Relaxed surfaces of Sn2O12Y2Ti2KRb (P21)

Miller indices refer to the conventional cell with roughly a = 17.9 Å, b = 5.3 Å, c = 5.5 Å, beta = 92.2°. A slab's termination, or an adsorbate's site, needn't be the most stable one. Unless it was free, the lattice is the bulk crystal's, which may come from another functional.

A (100) slab (2 K, 24 O, 2 Rb, 4 Sn, 4 Ti and 4 Y atoms), relaxed in r2SCAN+rVV10:
40
Lattice="5.3274 0 0 0 5.4815 0 0 0 31.4329" pbc="T T F"
Rb 5.226 5.144 7.86
K 2.727 2.431 8.182
O 0.154 2.389 8.428
O 2.507 5.148 8.434
Ti 5.304 2.409 10.151
Ti 2.695 5.154 10.153
O 3.773 1.308 10.343
O 4.229 4.048 10.32
O 1.168 0.907 10.785
O 1.512 3.639 10.779
Y 2.579 2.163 12.196
Y 0.087 4.907 12.18
O 3.332 0.017 12.616
O 4.663 2.764 12.614
O 1.082 0.896 13.721
O 1.581 3.638 13.722
Sn 0.016 2.436 14.478
Sn 2.649 5.175 14.478
O 3.554 1.528 15.087
O 4.436 4.267 15.091
O 0.89 2.615 16.346
O 1.772 5.358 16.342
Sn 2.679 1.707 16.955
Sn 5.313 4.45 16.955
O 4.244 0.505 17.711
O 3.746 3.247 17.712
O 1.999 1.379 18.818
O 0.668 4.126 18.817
Y 5.243 1.98 19.237
Y 2.751 4.717 19.253
O 3.832 3.236 20.648
O 4.176 0.503 20.654
O 1.565 0.095 21.113
O 1.109 2.835 21.09
Ti 2.64 1.734 21.282
Ti 0.032 4.47 21.279
O 2.818 1.754 23.005
O 5.171 4.477 22.999
K 0.063 1.712 23.251
Rb 2.562 4.481 23.573

A (11-2) slab (10 K, 120 O, 10 Rb, 20 Sn, 20 Ti and 20 Y atoms), relaxed in r2SCAN+rVV10 with the first 72 atoms held:
200
Lattice="11.9821 0 0 -5.0434 17.9773 0 0 0 28.3441" pbc="T T F"
O 7.58 13.538 11.894
O 5.824 7.867 11.988
O 4.006 2.54 12.088
Ti 5.994 6.138 12.075
Y -2.568 14.979 12.225
Sn 3.605 17.281 12.2
O 7.858 5.981 12.383
O 4.362 15.43 12.368
Sn 5.948 1.822 12.516
O 7.956 1.217 12.566
Y 0.022 4.13 12.55
O 1.49 5.989 12.592
Ti 3.629 12.961 12.604
Rb -2.274 10.778 12.799
O 3.456 11.25 12.867
O 0.045 17.968 12.944
O 1.178 1.257 12.967
O 9.752 7.938 13.065
K 3.521 8.308 13.121
O 10.295 0.033 13.348
Ti 9.576 6.236 13.314
O -0.261 13.225 13.334
Y 1.203 15.096 13.366
Sn -4.725 17.401 13.397
O 8.849 3.808 13.543
O 5.342 13.257 13.516
Sn 9.599 1.948 13.713
Y 3.789 4.247 13.683
Ti 7.209 13.117 13.833
O -2.784 16.687 13.825
O 7.371 11.398 13.908
O 5.626 5.688 14.011
O 1.669 3.859 14.15
K 1.164 11.052 14.086
O 2.763 16.71 14.053
O -0.657 5.704 14.167
Rb 7.324 8.562 14.221
O -2.851 13.772 14.173
O 6.803 15.605 14.184
O 5.705 2.766 14.285
O 2.842 13.787 14.319
O 1.086 8.117 14.412
O -0.731 2.79 14.512
Ti 1.257 6.387 14.5
Y 4.677 15.229 14.649
Sn -1.132 17.531 14.624
O 3.12 6.231 14.807
O -0.375 15.68 14.792
Sn 1.211 2.072 14.94
O 3.218 1.467 14.991
Y 7.267 4.38 14.975
O 8.735 6.239 15.016
Ti -1.108 13.211 15.028
Rb 4.971 11.028 15.223
O -1.281 11.5 15.292
O 0.351 0.24 15.368
O 8.423 1.507 15.391
O 5.015 8.187 15.49
K -1.216 8.558 15.546
Ti 4.838 6.485 15.738
O 5.557 0.283 15.772
O 6.984 13.474 15.758
Y -3.534 15.346 15.791
Sn 2.52 17.651 15.822
O 0.605 13.507 15.941
O 4.111 4.057 15.967
Sn 4.862 2.198 16.137
Y -0.948 4.497 16.107
O 4.461 16.936 16.249
O 2.633 11.648 16.333
Ti 2.471 13.367 16.258
O 0.889 5.938 16.435
Rb 7.332 10.957 7.447
O 6.882 6.271 7.469
O 10.545 0.903 8.145
O 2.745 17.823 8.248
O 6.327 3.268 8.508
O -2.694 12.719 8.48
O 3.18 13.006 8.462
Ti 7.217 5.098 8.624
Rb 4.724 7.66 8.745
Sn 4.684 17.197 8.75
O 4.98 10.794 8.947
Sn 7.16 1.513 9.017
Y -1.255 14.309 9.039
O 6.568 16.323 8.999
Y 1.473 3.819 9.055
Ti 4.766 12.526 9.108
K -1.275 10.516 9.221
O 0.253 15.97 9.169
O -0.713 3.676 9.272
O 3.175 5.214 9.311
O 6.59 13.196 9.285
O 4.177 15.396 9.324
O 3.105 2.39 9.418
O 8.911 5.251 9.353
O -1.413 7.478 9.464
O 0.439 13.114 9.602
Y 2.161 14.614 9.736
O 8.669 2.441 9.782
Ti -1.202 5.79 9.77
Sn 10.648 1.858 9.915
O 0.691 5.784 9.934
Rb 2.358 10.554 9.936
O -2.922 15.332 9.894
Sn -3.845 17.096 9.9
O 0.677 1.071 10.112
Y 4.673 3.798 10.147
O 6.25 5.666 10.1
Ti 8.316 12.663 10.058
O 8.229 10.93 10.28
O 5.828 1.004 10.46
K 8.219 7.924 10.472
O 4.725 17.955 10.625
O 2.69 7.778 10.662
O -2.024 17.759 10.791
Ti 2.422 6.09 10.876
O 4.468 12.974 10.901
Y 5.922 14.835 10.853
Sn 0.029 17.079 10.851
O -1.857 13.111 10.979
Sn 2.379 1.704 11.234
O 1.601 3.564 11.206
Y 8.554 4.018 11.335
Ti 0.032 12.787 11.441
O 1.956 16.437 11.356
O 0.139 11.058 11.501
O 10.405 5.497 11.61
K 5.91 10.665 11.61
O 6.428 3.553 11.66
Rb 0.107 8.257 11.714
O -4.545 16.43 11.662
O 10.449 2.596 11.817
O 4.141 5.442 11.779
O 1.901 13.538 11.759
O -0.47 15.36 11.761
O -1.982 16.88 16.523
O 8.942 4.1 16.579
O 6.581 5.947 16.574
K 8.399 11.322 16.606
O 4.338 14.03 16.56
O 1.037 3.045 16.674
Rb 2.532 8.868 16.711
O -1.937 13.974 16.727
O 2.042 15.914 16.669
Ti 8.442 6.728 16.901
O 8.357 8.469 16.851
O 6.511 3.04 16.978
Y -0.088 15.456 16.997
O 6.87 15.927 17.128
Sn 6.088 17.779 17.102
O -1.661 6.361 17.351
O 10.494 1.72 17.549
Sn 8.436 2.389 17.486
Y 2.544 4.65 17.493
O 4.032 6.477 17.454
Ti 6.062 13.367 17.474
O 3.748 1.528 17.715
O 5.842 11.672 17.744
O 7.681 0.489 17.876
Rb 0.285 11.448 17.992
O 0.175 8.517 18.092
O 0.854 0.432 18.226
K 6.017 8.864 18.198
O 2.231 13.823 18.233
Y 3.8 15.68 18.185
Ti 0.125 6.786 18.293
Sn 0.336 2.384 18.436
O -0.581 4.153 18.432
O 7.77 13.729 18.387
Sn -2.178 17.623 18.424
Y 6.311 4.867 18.591
Ti -2.32 13.714 18.572
O -0.2 17.033 18.553
O 8.036 6.369 18.725
O -2.184 12.027 18.892
O 5.36 17.093 18.919
O 4.295 4.089 19.03
O 1.892 6.299 19.048
O -0.438 14.219 18.992
O 5.29 14.26 19.028
O -2.801 15.808 19.076
O 8.207 3.496 19.168
Ti 3.738 6.943 19.247
O 1.904 3.158 19.337
Y 9.713 5.148 19.288
Rb -2.388 9.052 19.337
Y 6.989 15.668 19.282
Sn 1.308 17.958 19.324
O 3.536 8.673 19.41
K 3.789 11.979 19.514
Sn 3.79 2.284 19.591
Ti 1.265 14.369 19.712
O 2.145 16.203 19.831
O 5.335 6.478 19.867
O -0.811 6.701 19.884
O 5.726 1.648 20.092
O 2.969 0.601 20.192
K 1.19 8.391 20.718
O 1.636 13.167 20.827

A (110) slab (6 K, 72 O, 6 Rb, 12 Sn, 12 Ti and 12 Y atoms), relaxed in r2SCAN+rVV10 with the first 54 atoms held:
120
Lattice="5.4815 0 0 -0.6693 18.6594 0 0 0 31.3242" pbc="T T F"
O -0.127 15.713 12.434
O 5.161 3.966 12.469
O 1.299 9.375 12.64
Sn -0.306 13.674 12.738
K 2.394 4.24 12.819
O 0.019 11.691 12.854
O 4.027 9.265 13.056
O 3.513 1.802 13.163
Rb 5.164 6.686 13.333
O 1.382 18.013 13.352
Sn 1.708 16.037 13.476
O 0.785 1.666 13.571
O 2.408 7.047 13.738
O 1.527 13.999 13.78
Ti 2.41 8.76 14.047
O 2.761 11.32 14.138
Y 4.72 18.215 14.194
O 4.27 13.748 14.628
Ti 2.402 1.546 14.677
Y 4.905 10.691 14.732
O 3.248 16.459 14.714
Rb 5.13 3.673 15.214
O 0.507 16.316 15.193
Sn 2.435 12.906 15.323
O 2.405 3.148 15.356
O 0.907 9.039 15.369
O 3.905 0.589 15.63
O 3.642 8.945 15.687
O 1.17 0.493 15.948
O 5.133 6.422 15.98
Sn 4.449 15.288 15.999
K 2.418 6.001 16.122
O 0.895 11.876 16.128
O 3.636 11.733 16.607
Y 1.974 17.502 16.589
Ti 5.149 8.014 16.653
O 2.616 14.445 16.693
Y 2.169 9.977 17.127
O 4.124 16.884 17.181
Ti 5.145 0.744 17.267
O -0.127 14.192 17.539
O 5.161 2.445 17.575
O 1.299 7.854 17.745
Sn -0.306 12.153 17.844
K 2.394 2.719 17.924
O 0.019 10.17 17.96
O 4.027 7.744 18.161
O 3.513 0.281 18.269
Rb 5.164 5.165 18.438
O 1.382 16.492 18.458
Sn 1.708 14.516 18.582
O 0.785 0.145 18.677
O 2.408 5.526 18.844
O 1.527 12.478 18.886
Rb -0.237 8.848 7.643
O 0.624 18.474 7.559
O 4.304 11.323 8.056
O 2.387 9.259 8.191
O 1.331 2.677 8.414
O 1.551 15.293 8.641
Sn 1.612 17.191 8.572
Ti 2.798 10.798 8.89
O 2.047 12.617 9.027
Y 0.115 0.922 9.054
O 3.229 17.989 9.475
Y -0.161 12.394 9.618
O 4.296 15.148 9.624
Ti 2.33 3.012 9.832
Rb 5.139 5.286 9.796
Sn 2.511 14.329 10.136
O 2.367 4.703 10.237
O 0.506 17.811 10.186
O 3.969 2.108 10.338
O 0.89 10.606 10.338
K 2.401 7.885 10.599
O 3.691 10.53 10.566
O 5.135 7.998 10.7
O 1.201 1.921 10.914
Sn 4.417 16.688 10.895
O 1.028 13.481 11.202
O 3.716 13.187 11.405
Y 2.717 0.24 11.528
Ti -0.305 9.56 11.483
O 2.554 16.032 11.571
Y 2.192 11.486 12.034
O 4.143 18.389 12.027
Ti 5.137 2.259 12.2
Ti 2.417 7.246 19.119
O 2.744 9.809 19.292
Y 4.695 16.72 19.299
O 4.328 12.164 19.743
Y 4.834 9.28 19.793
Ti 1.711 18.651 19.838
O 3.163 15.013 19.917
O 0.37 14.715 20.114
O 0.876 7.586 20.405
Sn 2.469 11.501 20.423
O 2.408 1.58 20.581
Rb 5.149 1.816 20.802
O 3.199 17.689 20.766
O 3.578 7.409 20.971
O 0.53 17.596 20.989
O 0.896 10.374 21.127
O 5.195 4.811 21.178
Sn 4.368 13.864 21.176
K 2.418 4.283 21.309
Ti 5.218 6.52 21.51
O 2.586 13.04 21.691
Y 1.558 15.793 21.705
O 3.667 10.198 21.842
Y 1.959 8.618 22.269
O 4.826 15.577 22.286
Ti 4.076 17.387 22.452
Sn -0.202 11.007 22.746
O -0.147 12.905 22.666
O 0.697 6.921 22.93
O 5.19 0.233 23.191
O 2.558 16.868 23.266
K 2.262 0.558 23.504
O 0.817 9.756 23.765
